Relaxed surfaces of Ag (Immm)

Miller indices refer to the conventional cell with roughly a = 2.9 Å, b = 20.1 Å, c = 28.4 Å. A slab's termination, or an adsorbate's site, needn't be the most stable one. Unless it was free, the lattice is the bulk crystal's, which may come from another functional.

A (011) slab (Ag45), relaxed in r2SCAN+rVV10:
45
Lattice="2.8815 0 0 1.4407 17.3077 0 0 0 28.5046" pbc="T T F"
Ag 2.881 12.358 7.198
Ag 1.441 14.803 7.195
Ag 2.881 17.257 7.192
Ag 2.881 2.395 7.261
Ag 1.441 9.924 7.27
Ag 2.881 5.726 9.443
Ag 1.441 3.308 9.501
Ag 1.441 8.156 9.464
Ag 2.881 15.615 9.55
Ag 2.881 0.793 9.566
Ag 2.881 10.641 9.579
Ag 1.441 13.134 9.566
Ag 1.441 6.53 11.832
Ag 1.441 1.599 11.897
Ag 2.881 4.065 11.864
Ag 2.881 8.997 11.895
Ag 1.441 11.471 11.92
Ag 2.881 13.946 11.911
Ag 1.441 16.423 11.901
Ag 2.881 2.403 14.244
Ag 1.441 4.876 14.219
Ag 2.881 7.338 14.22
Ag 1.441 9.815 14.285
Ag 2.881 12.278 14.286
Ag 1.441 14.751 14.26
Ag 2.881 17.231 14.252
Ag 2.881 0.73 16.604
Ag 1.441 3.208 16.594
Ag 2.881 5.683 16.584
Ag 1.441 8.156 16.609
Ag 1.441 13.089 16.641
Ag 2.881 15.555 16.607
Ag 2.881 10.624 16.673
Ag 2.881 4.02 18.939
Ag 1.441 6.513 18.925
Ag 1.441 16.361 18.939
Ag 1.441 1.538 18.955
Ag 2.881 8.998 19.041
Ag 2.881 13.846 19.004
Ag 1.441 11.428 19.061
Ag 2.881 7.23 21.235
Ag 1.441 14.759 21.243
Ag 2.881 2.351 21.309
Ag 1.441 4.796 21.307
Ag 2.881 17.205 21.313

A (001) slab (Ag45), relaxed in r2SCAN+rVV10 with the first 21 atoms held:
45
Lattice="2.8815 0 0 0 20.0296 0 0 0 26.6011" pbc="T T F"
Ag 0 1.382 11.136
Ag 0 18.647 11.136
Ag 0 4.224 11.175
Ag 0 7.121 11.217
Ag 0 10.015 11.23
Ag 0 12.909 11.217
Ag 0 15.806 11.175
Ag 1.441 0 13.205
Ag 1.441 2.848 13.233
Ag 1.441 5.7 13.229
Ag 1.441 14.33 13.229
Ag 1.441 17.181 13.233
Ag 1.441 8.579 13.252
Ag 1.441 11.45 13.252
Ag 0 1.436 15.264
Ag 0 4.315 15.287
Ag 0 7.167 15.283
Ag 0 10.015 15.311
Ag 0 12.863 15.283
Ag 0 15.715 15.287
Ag 0 18.594 15.264
Ag 0 7.177 7.149
Ag 0 12.852 7.149
Ag 0 4.341 7.217
Ag 0 10.015 7.156
Ag 0 15.689 7.217
Ag 1.441 2.796 9.124
Ag 1.441 17.234 9.124
Ag 1.441 5.726 9.18
Ag 1.441 8.585 9.18
Ag 1.441 11.445 9.18
Ag 1.441 14.303 9.18
Ag 1.441 0 17.318
Ag 1.441 2.857 17.324
Ag 1.441 5.722 17.323
Ag 1.441 14.307 17.323
Ag 1.441 17.173 17.324
Ag 1.441 8.618 17.387
Ag 1.441 11.411 17.387
Ag 0 1.421 19.345
Ag 0 4.259 19.348
Ag 0 7.096 19.304
Ag 0 12.934 19.304
Ag 0 15.77 19.348
Ag 0 18.609 19.345

A (013) slab (Ag90), relaxed in r2SCAN+rVV10 with the first 63 atoms held:
90
Lattice="2.8815 0 0 1.4407 33.1953 0 0 0 35.2767" pbc="T T F"
Ag 2.881 4.728 12.105
Ag 1.441 9.553 12.133
Ag 2.881 23.68 12.113
Ag 1.441 28.458 12.08
Ag 2.881 33.183 12.088
Ag 1.441 18.862 12.151
Ag 2.881 2.13 13.326
Ag 1.441 6.914 13.327
Ag 2.881 21.046 13.323
Ag 1.441 25.845 13.323
Ag 2.881 30.6 13.298
Ag 2.881 11.785 13.361
Ag 1.441 4.289 14.546
Ag 2.881 9.087 14.546
Ag 2.881 18.349 14.508
Ag 1.441 23.22 14.542
Ag 2.881 28.004 14.543
Ag 1.441 32.729 14.571
Ag 1.441 11.272 15.717
Ag 1.441 20.58 15.736
Ag 1.441 1.675 15.788
Ag 2.881 6.454 15.756
Ag 2.881 25.405 15.764
Ag 1.441 30.146 15.78
Ag 2.881 13.413 16.827
Ag 1.441 17.991 16.909
Ag 2.881 3.839 16.985
Ag 1.441 8.615 16.966
Ag 2.881 22.789 16.968
Ag 1.441 27.58 17.016
Ag 2.881 32.266 17.058
Ag 2.881 10.779 18.147
Ag 1.441 15.489 18.084
Ag 2.881 1.226 18.239
Ag 1.441 6.003 18.193
Ag 2.881 20.21 18.183
Ag 1.441 24.99 18.203
Ag 2.881 29.711 18.302
Ag 1.441 12.934 19.329
Ag 1.441 3.39 19.421
Ag 2.881 8.166 19.402
Ag 2.881 17.621 19.37
Ag 1.441 22.411 19.419
Ag 2.881 27.209 19.478
Ag 1.441 31.787 19.559
Ag 2.881 5.552 20.63
Ag 1.441 10.33 20.598
Ag 2.881 15.054 20.606
Ag 1.441 19.795 20.623
Ag 2.881 24.62 20.65
Ag 1.441 0.733 20.669
Ag 2.881 2.918 21.84
Ag 1.441 7.716 21.84
Ag 2.881 12.472 21.815
Ag 1.441 17.197 21.843
Ag 2.881 21.981 21.845
Ag 1.441 26.852 21.878
Ag 2.881 0.22 23.026
Ag 1.441 5.091 23.059
Ag 2.881 9.876 23.06
Ag 1.441 14.6 23.089
Ag 2.881 19.356 23.063
Ag 1.441 24.154 23.063
Ag 1.441 29.258 7.287
Ag 1.441 26.647 8.436
Ag 2.881 31.461 8.371
Ag 2.881 3.081 8.539
Ag 2.881 0.423 9.546
Ag 2.881 28.834 9.648
Ag 1.441 5.249 9.682
Ag 1.441 24.077 9.67
Ag 1.441 31.044 10.832
Ag 1.441 2.546 10.879
Ag 2.881 7.391 10.901
Ag 1.441 21.501 10.905
Ag 2.881 26.252 10.866
Ag 1.441 2.411 24.262
Ag 2.881 7.259 24.277
Ag 1.441 12.029 24.303
Ag 2.881 16.786 24.31
Ag 1.441 21.536 24.265
Ag 2.881 4.587 25.476
Ag 1.441 9.451 25.498
Ag 2.881 14.195 25.534
Ag 1.441 18.962 25.504
Ag 1.441 6.734 26.695
Ag 1.441 16.387 26.736
Ag 2.881 11.573 26.829
Ag 2.881 8.906 27.831
Ag 1.441 13.78 27.897

A (105) slab (Ag180), relaxed in r2SCAN+rVV10 with the first 79 atoms held:
180
Lattice="18.747 0 0 -8.047 16.9321 0 0 0 24.2984" pbc="T T F"
Ag -3.649 10.729 10.14
Ag -2.113 13.182 10.134
Ag -0.557 15.623 10.14
Ag 9.068 1.12 10.158
Ag 10.616 3.503 10.176
Ag 12.093 5.84 10.176
Ag 13.581 8.261 10.158
Ag 6.18 1.199 10.508
Ag 7.7 3.611 10.506
Ag 9.243 6.006 10.519
Ag 10.743 8.427 10.506
Ag 12.27 10.836 10.508
Ag -4.956 13.281 10.498
Ag -3.423 15.708 10.498
Ag -6.293 15.824 10.845
Ag 3.296 1.286 10.858
Ag 4.817 3.699 10.856
Ag 6.372 6.122 10.866
Ag 7.906 8.549 10.866
Ag 9.427 10.994 10.856
Ag 10.953 13.403 10.858
Ag 0.38 1.395 11.188
Ag 1.928 3.778 11.206
Ag 3.507 6.207 11.224
Ag 5.062 8.648 11.23
Ag 6.599 11.1 11.224
Ag 8.115 13.569 11.206
Ag 9.603 15.99 11.188
Ag -0.977 3.843 11.552
Ag 0.653 6.297 11.586
Ag 2.22 8.736 11.597
Ag 3.763 11.178 11.597
Ag 5.293 13.64 11.586
Ag 6.81 16.165 11.552
Ag -2.189 6.343 11.965
Ag -0.621 8.825 11.965
Ag 0.921 11.265 11.965
Ag 2.463 13.705 11.965
Ag 4.031 16.186 11.965
Ag -3.45 8.89 12.344
Ag -1.921 11.352 12.333
Ag -0.377 13.794 12.333
Ag 1.19 16.232 12.344
Ag 10.866 1.755 12.378
Ag 13.779 6.365 12.378
Ag 7.961 1.819 12.725
Ag 9.509 4.203 12.743
Ag 10.986 6.54 12.743
Ag 12.474 8.961 12.725
Ag -4.757 11.429 12.706
Ag -3.22 13.882 12.7
Ag -1.664 16.322 12.706
Ag 5.073 1.899 13.075
Ag 6.593 4.311 13.073
Ag 8.135 6.706 13.085
Ag 9.636 9.127 13.073
Ag 11.162 11.535 13.075
Ag -6.064 13.981 13.064
Ag -4.53 16.408 13.064
Ag 2.189 1.986 13.424
Ag 3.709 4.398 13.423
Ag 5.265 6.822 13.433
Ag 6.799 9.249 13.433
Ag 8.32 11.694 13.423
Ag 9.846 14.103 13.424
Ag -7.4 16.523 13.412
Ag -0.727 2.095 13.754
Ag 0.821 4.478 13.772
Ag 2.399 6.907 13.791
Ag 3.955 9.347 13.797
Ag 5.492 11.8 13.791
Ag 7.008 14.268 13.772
Ag 8.496 16.69 13.754
Ag -2.084 4.542 14.119
Ag 5.703 16.865 14.119
Ag -0.455 6.997 14.153
Ag 1.112 9.435 14.164
Ag 2.656 11.877 14.164
Ag 4.185 14.339 14.153
Ag -1.262 7.567 7.289
Ag 0.246 9.999 7.275
Ag 1.775 12.418 7.275
Ag 3.323 14.824 7.289
Ag 12.866 0.299 7.354
Ag 15.953 5.183 7.354
Ag 10.099 0.436 7.601
Ag 14.641 7.624 7.601
Ag -2.579 10.069 7.569
Ag -1.049 12.51 7.564
Ag 0.499 14.939 7.569
Ag 11.663 2.823 7.688
Ag 13.156 5.187 7.688
Ag 7.272 0.516 7.947
Ag 8.786 2.934 7.946
Ag 11.821 7.737 7.946
Ag 13.355 10.143 7.947
Ag -3.873 12.591 7.931
Ag -2.334 15.025 7.931
Ag 10.328 5.32 7.962
Ag 4.424 0.602 8.294
Ag 5.948 3.022 8.292
Ag 7.48 5.437 8.294
Ag 9 7.843 8.294
Ag 10.523 10.263 8.292
Ag 12.055 12.678 8.294
Ag -5.172 15.115 8.282
Ag 3.105 3.104 8.63
Ag 4.646 5.523 8.64
Ag 6.18 7.941 8.642
Ag 7.706 10.365 8.64
Ag 9.229 12.795 8.63
Ag 1.568 0.7 8.679
Ag 10.741 15.216 8.679
Ag 0.27 3.202 9.014
Ag 1.818 5.607 8.961
Ag 3.367 8.023 8.978
Ag 4.899 10.447 8.978
Ag 6.416 12.884 8.961
Ag 7.923 15.314 9.014
Ag 0.562 8.096 9.347
Ag 2.092 10.525 9.347
Ag 3.629 12.949 9.347
Ag -1.001 5.646 9.378
Ag 5.171 15.412 9.378
Ag -2.327 8.19 9.794
Ag -0.795 10.648 9.778
Ag 0.742 13.079 9.778
Ag 2.304 15.518 9.794
Ag 11.995 1.045 9.862
Ag 14.905 5.65 9.862
Ag -3.311 7.066 14.509
Ag -1.742 9.541 14.521
Ag -0.199 11.973 14.515
Ag 1.335 14.409 14.521
Ag 2.897 16.889 14.509
Ag 9.63 2.423 14.941
Ag 12.645 7.195 14.941
Ag 8.025 0.015 14.956
Ag 14.131 9.677 14.956
Ag -3.089 12.102 14.952
Ag -1.557 14.527 14.952
Ag 5.219 0.09 15.311
Ag 6.78 2.511 15.327
Ag 8.314 4.909 15.262
Ag 9.835 7.316 15.262
Ag 11.342 9.73 15.327
Ag 12.859 12.179 15.311
Ag -4.36 14.602 15.315
Ag 2.396 0.17 15.643
Ag 3.933 2.585 15.643
Ag 5.458 5 15.638
Ag 7.007 7.419 15.644
Ag 8.527 9.856 15.638
Ag 10.053 12.27 15.643
Ag 11.575 14.695 15.643
Ag 18.303 0.281 15.971
Ag 1.096 2.67 15.988
Ag 2.614 5.088 15.99
Ag 4.165 7.511 16
Ag 5.704 9.946 16
Ag 7.227 12.387 15.99
Ag 8.759 14.796 15.988
Ag 15.478 0.414 16.265
Ag 16.97 2.775 16.265
Ag -0.215 5.166 16.343
Ag 5.942 14.908 16.343
Ag 1.332 7.594 16.362
Ag 2.879 10.027 16.373
Ag 4.413 12.469 16.362
Ag 12.659 0.426 16.639
Ag 15.749 5.315 16.639
Ag -1.474 7.708 16.739
Ag 0.057 10.116 16.738
Ag 1.588 12.538 16.738
Ag 3.105 14.954 16.739
Ag 9.852 0.505 16.986
Ag 14.473 7.816 16.986
Ag -2.756 10.231 17.033
Ag -1.238 12.629 17.024
Ag 0.277 15.029 17.033

A (015) slab (Ag180), relaxed in r2SCAN+rVV10 with the first 76 atoms held:
180
Lattice="5.7629 0 0 1.4407 52.0256 0 0 0 24.5781" pbc="T T F"
Ag 1.441 22.019 10.308
Ag 4.322 22.019 10.308
Ag 2.881 29.336 10.267
Ag 5.763 29.336 10.267
Ag 2.881 14.521 10.355
Ag 5.763 14.521 10.355
Ag 1.441 36.838 10.352
Ag 4.322 36.838 10.352
Ag 2.881 44.258 10.374
Ag 5.763 44.258 10.374
Ag 1.441 51.742 10.355
Ag 4.322 51.742 10.355
Ag 2.881 26.676 11.017
Ag 5.763 26.676 11.017
Ag 1.441 19.236 11.118
Ag 4.322 19.236 11.118
Ag 1.441 34.06 11.111
Ag 4.322 34.06 11.111
Ag 2.881 41.512 11.144
Ag 5.763 41.512 11.144
Ag 1.441 48.953 11.128
Ag 4.322 48.953 11.128
Ag 1.441 4.516 11.186
Ag 4.322 4.516 11.186
Ag 2.881 11.696 11.151
Ag 5.763 11.696 11.151
Ag 2.881 23.951 11.827
Ag 5.763 23.951 11.827
Ag 1.441 1.661 11.913
Ag 4.322 1.661 11.913
Ag 1.441 16.455 11.902
Ag 4.322 16.455 11.902
Ag 1.441 31.317 11.888
Ag 4.322 31.317 11.888
Ag 2.881 38.778 11.943
Ag 5.763 38.778 11.943
Ag 1.441 46.171 11.926
Ag 4.322 46.171 11.926
Ag 1.441 28.568 12.635
Ag 4.322 28.568 12.635
Ag 1.441 13.659 12.665
Ag 4.322 13.659 12.665
Ag 2.881 21.175 12.652
Ag 5.763 21.175 12.652
Ag 2.881 36.029 12.69
Ag 5.763 36.029 12.69
Ag 2.881 50.89 12.676
Ag 5.763 50.89 12.676
Ag 1.441 43.394 12.751
Ag 4.322 43.394 12.751
Ag 2.881 3.625 13.427
Ag 5.763 3.625 13.427
Ag 1.441 10.804 13.392
Ag 4.322 10.804 13.392
Ag 1.441 25.834 13.434
Ag 4.322 25.834 13.434
Ag 2.881 18.393 13.45
Ag 5.763 18.393 13.45
Ag 2.881 33.286 13.467
Ag 5.763 33.286 13.467
Ag 2.881 48.11 13.46
Ag 5.763 48.11 13.46
Ag 1.441 40.67 13.561
Ag 4.322 40.67 13.561
Ag 2.881 0.799 14.223
Ag 5.763 0.799 14.223
Ag 2.881 15.603 14.223
Ag 5.763 15.603 14.223
Ag 1.441 23.088 14.204
Ag 4.322 23.088 14.204
Ag 2.881 30.508 14.226
Ag 5.763 30.508 14.226
Ag 1.441 38.009 14.311
Ag 4.322 38.009 14.311
Ag 2.881 45.327 14.27
Ag 5.763 45.327 14.27
Ag 1.44 3.244 7.311
Ag 4.321 3.244 7.311
Ag 1.44 18.068 7.3
Ag 4.322 18.068 7.3
Ag 1.441 32.988 7.283
Ag 4.322 32.988 7.283
Ag 2.882 40.399 7.311
Ag 5.763 40.399 7.311
Ag 1.44 47.845 7.324
Ag 4.322 47.845 7.324
Ag 1.441 0.537 8.035
Ag 4.322 0.537 8.035
Ag 1.441 15.328 8.025
Ag 4.323 15.328 8.025
Ag 2.882 22.822 8.034
Ag 5.763 22.822 8.034
Ag 1.44 30.257 8.024
Ag 4.322 30.257 8.024
Ag 2.881 37.665 8.016
Ag 5.762 37.665 8.016
Ag 1.44 45.095 8.033
Ag 4.321 45.095 8.033
Ag 2.881 5.213 8.747
Ag 5.763 5.213 8.747
Ag 2.881 20.078 8.71
Ag 5.762 20.078 8.71
Ag 2.881 34.951 8.72
Ag 5.763 34.951 8.72
Ag 1.442 42.379 8.735
Ag 4.323 42.379 8.735
Ag 2.881 49.843 8.731
Ag 5.763 49.843 8.731
Ag 1.441 12.595 8.82
Ag 4.322 12.595 8.82
Ag 1.44 9.861 9.496
Ag 4.322 9.861 9.496
Ag 1.441 24.8 9.461
Ag 4.322 24.8 9.461
Ag 2.881 2.494 9.61
Ag 5.762 2.494 9.61
Ag 2.881 17.291 9.573
Ag 5.763 17.291 9.573
Ag 2.881 32.147 9.555
Ag 5.763 32.147 9.555
Ag 1.44 39.59 9.586
Ag 4.322 39.59 9.586
Ag 2.881 47.023 9.591
Ag 5.762 47.023 9.591
Ag 1.441 7.146 10.2
Ag 4.322 7.146 10.2
Ag 2.881 8.952 11.826
Ag 5.763 8.952 11.826
Ag 2.882 6.368 12.752
Ag 5.763 6.368 12.752
Ag 1.441 8.174 14.378
Ag 4.322 8.174 14.378
Ag 2.882 12.826 14.968
Ag 5.764 12.826 14.968
Ag 1.442 20.323 14.987
Ag 4.323 20.323 14.987
Ag 2.882 27.755 14.992
Ag 5.763 27.755 14.992
Ag 1.441 35.199 15.023
Ag 4.323 35.199 15.023
Ag 1.441 50.055 15.005
Ag 4.322 50.055 15.005
Ag 1.441 5.459 15.082
Ag 4.323 5.459 15.082
Ag 2.881 42.546 15.118
Ag 5.763 42.546 15.118
Ag 1.441 2.725 15.758
Ag 4.322 2.725 15.758
Ag 2.882 10.107 15.831
Ag 5.763 10.107 15.831
Ag 1.441 17.503 15.847
Ag 4.322 17.503 15.847
Ag 2.881 24.967 15.843
Ag 5.762 24.967 15.843
Ag 1.441 32.394 15.858
Ag 4.322 32.394 15.858
Ag 1.441 47.268 15.868
Ag 4.323 47.268 15.868
Ag 1.441 14.783 16.543
Ag 4.322 14.783 16.543
Ag 2.882 22.251 16.545
Ag 5.764 22.251 16.545
Ag 1.44 44.524 16.544
Ag 4.322 44.524 16.544
Ag 1.441 29.681 16.562
Ag 4.323 29.681 16.562
Ag 2.882 37.089 16.554
Ag 5.763 37.089 16.554
Ag 2.881 52.017 16.553
Ag 5.763 52.017 16.553
Ag 1.441 12.076 17.267
Ag 4.323 12.076 17.267
Ag 2.882 19.501 17.254
Ag 5.763 19.501 17.254
Ag 1.441 26.947 17.267
Ag 4.322 26.947 17.267
Ag 2.881 34.358 17.295
Ag 5.763 34.358 17.295
Ag 2.882 49.278 17.278
Ag 5.763 49.278 17.278

A (105) slab (Ag180), relaxed in r2SCAN+rVV10 with the first 65 atoms held:
180
Lattice="18.747 0 0 -8.047 16.9321 0 0 0 24.3442" pbc="T T F"
Ag 18.286 0.291 10.478
Ag 1.082 2.686 10.491
Ag 2.602 5.098 10.489
Ag 4.158 7.521 10.499
Ag 5.691 9.948 10.499
Ag 7.212 12.393 10.489
Ag 8.739 14.802 10.491
Ag 15.436 0.457 10.821
Ag 16.913 2.794 10.821
Ag -0.286 5.178 10.839
Ag 5.901 14.968 10.839
Ag 1.292 7.607 10.857
Ag 2.848 10.047 10.863
Ag 4.384 12.5 10.857
Ag 12.643 0.632 11.185
Ag 15.556 5.242 11.185
Ag -1.562 7.697 11.219
Ag 0.005 10.135 11.23
Ag 1.548 12.577 11.23
Ag 3.078 15.039 11.219
Ag 9.864 0.654 11.598
Ag 14.344 7.743 11.598
Ag -2.835 10.224 11.598
Ag -1.293 12.664 11.598
Ag 0.249 15.104 11.598
Ag 7.022 0.7 11.977
Ag 8.652 3.154 12.011
Ag 11.565 7.764 12.011
Ag 13.082 10.289 11.977
Ag -4.135 12.751 11.966
Ag -2.592 15.193 11.966
Ag 4.168 0.79 12.339
Ag 11.776 12.829 12.339
Ag -5.435 15.281 12.333
Ag 5.747 3.219 12.358
Ag 7.295 5.602 12.376
Ag 8.771 7.939 12.376
Ag 10.26 10.36 12.358
Ag 1.303 0.875 12.697
Ag 2.858 3.298 12.707
Ag 4.379 5.711 12.706
Ag 5.921 8.105 12.718
Ag 7.422 10.526 12.706
Ag 8.948 12.935 12.707
Ag 10.469 15.38 12.697
Ag 17.179 0.991 13.045
Ag -0.026 3.385 13.057
Ag 1.495 5.798 13.056
Ag 3.05 8.221 13.066
Ag 4.584 10.648 13.066
Ag 6.105 13.093 13.056
Ag 7.631 15.502 13.057
Ag 14.329 1.157 13.387
Ag 15.805 3.494 13.387
Ag -1.393 5.877 13.405
Ag 0.185 8.306 13.424
Ag 1.741 10.747 13.43
Ag 3.277 13.199 13.424
Ag 4.794 15.668 13.405
Ag 11.535 1.332 13.752
Ag 14.448 5.942 13.752
Ag -2.669 8.396 13.786
Ag -1.102 10.835 13.797
Ag 0.441 13.277 13.797
Ag 1.971 15.739 13.786
Ag 7.879 1.847 7.322
Ag 12.413 9.023 7.322
Ag -4.804 11.478 7.289
Ag -3.271 13.914 7.274
Ag -1.729 16.345 7.289
Ag 9.368 4.269 7.386
Ag 10.865 6.638 7.386
Ag 5.035 1.919 7.58
Ag 6.545 4.342 7.593
Ag 8.068 6.749 7.628
Ag 9.588 9.157 7.593
Ag 11.128 11.561 7.58
Ag -6.095 13.999 7.573
Ag -4.56 16.428 7.573
Ag 2.196 2.003 7.934
Ag 3.724 4.43 7.934
Ag 5.246 6.846 7.933
Ag 6.769 9.256 7.933
Ag 8.297 11.668 7.934
Ag 9.834 14.089 7.934
Ag -7.396 16.521 7.925
Ag -0.656 2.104 8.311
Ag 0.886 4.511 8.265
Ag 2.414 6.936 8.28
Ag 3.943 9.355 8.283
Ag 5.472 11.774 8.28
Ag 7.006 14.196 8.265
Ag 8.518 16.621 8.311
Ag -0.414 7.028 8.617
Ag 1.127 9.439 8.637
Ag 2.658 11.863 8.637
Ag 4.175 14.289 8.617
Ag -1.93 4.619 8.677
Ag 5.7 16.693 8.677
Ag -3.239 7.083 9.012
Ag -1.689 9.521 8.974
Ag -0.154 11.944 8.974
Ag 1.376 14.371 8.974
Ag 2.912 16.817 9.012
Ag -2.957 12.015 9.343
Ag -1.421 14.445 9.343
Ag 9.729 2.393 9.439
Ag 12.714 7.118 9.439
Ag -4.487 9.569 9.358
Ag 0.131 16.877 9.358
Ag 5.291 0.076 9.792
Ag 6.844 2.512 9.816
Ag 11.369 9.673 9.816
Ag 12.902 12.12 9.792
Ag -4.307 14.569 9.782
Ag 8.394 4.91 9.875
Ag 9.868 7.243 9.875
Ag 2.419 0.17 10.136
Ag 3.961 2.597 10.144
Ag 10.055 12.24 10.144
Ag 11.585 14.674 10.136
Ag 5.484 5.014 10.153
Ag 7.012 7.416 10.175
Ag 8.526 9.826 10.153
Ag 8.74 1.342 14.151
Ag 13.24 8.462 14.151
Ag -3.947 10.935 14.179
Ag -2.405 13.367 14.18
Ag -0.871 15.803 14.179
Ag 5.87 1.39 14.52
Ag 7.514 3.839 14.545
Ag 10.458 8.498 14.545
Ag 11.964 11.034 14.52
Ag -5.257 13.471 14.527
Ag -3.724 15.897 14.527
Ag 2.966 1.505 14.946
Ag 4.511 3.924 14.928
Ag 6.112 6.315 14.929
Ag 7.62 8.701 14.929
Ag 9.093 11.173 14.928
Ag 10.614 13.607 14.946
Ag -6.611 16.025 14.949
Ag 0.155 1.587 15.3
Ag 1.693 4.002 15.305
Ag 3.237 6.415 15.3
Ag 4.782 8.825 15.278
Ag 6.296 11.255 15.3
Ag 7.813 13.685 15.305
Ag 9.333 16.111 15.3
Ag 16.075 1.689 15.614
Ag -1.135 4.081 15.627
Ag 0.386 6.496 15.626
Ag 1.94 8.916 15.631
Ag 3.48 11.353 15.631
Ag 4.998 13.795 15.626
Ag 6.527 16.206 15.627
Ag 13.254 1.818 15.9
Ag 14.748 4.181 15.9
Ag -2.447 6.575 15.981
Ag -0.897 9 16.002
Ag 0.651 11.435 16.004
Ag 2.186 13.88 16.002
Ag 3.711 16.319 15.981
Ag 10.434 1.85 16.275
Ag 13.508 6.714 16.275
Ag -3.714 9.11 16.376
Ag -2.17 11.522 16.381
Ag -0.638 13.946 16.381
Ag 0.878 16.376 16.376
Ag 7.631 1.939 16.691
Ag 12.224 9.207 16.691
Ag -4.983 11.627 16.761
Ag -3.467 14.038 16.759
Ag -1.94 16.442 16.761
Ag 4.793 1.996 17.025
Ag 6.286 4.382 16.956
Ag 9.44 9.373 16.956
Ag 10.954 11.746 17.025
Ag -6.289 14.139 17.035
Ag -4.77 16.543 17.035
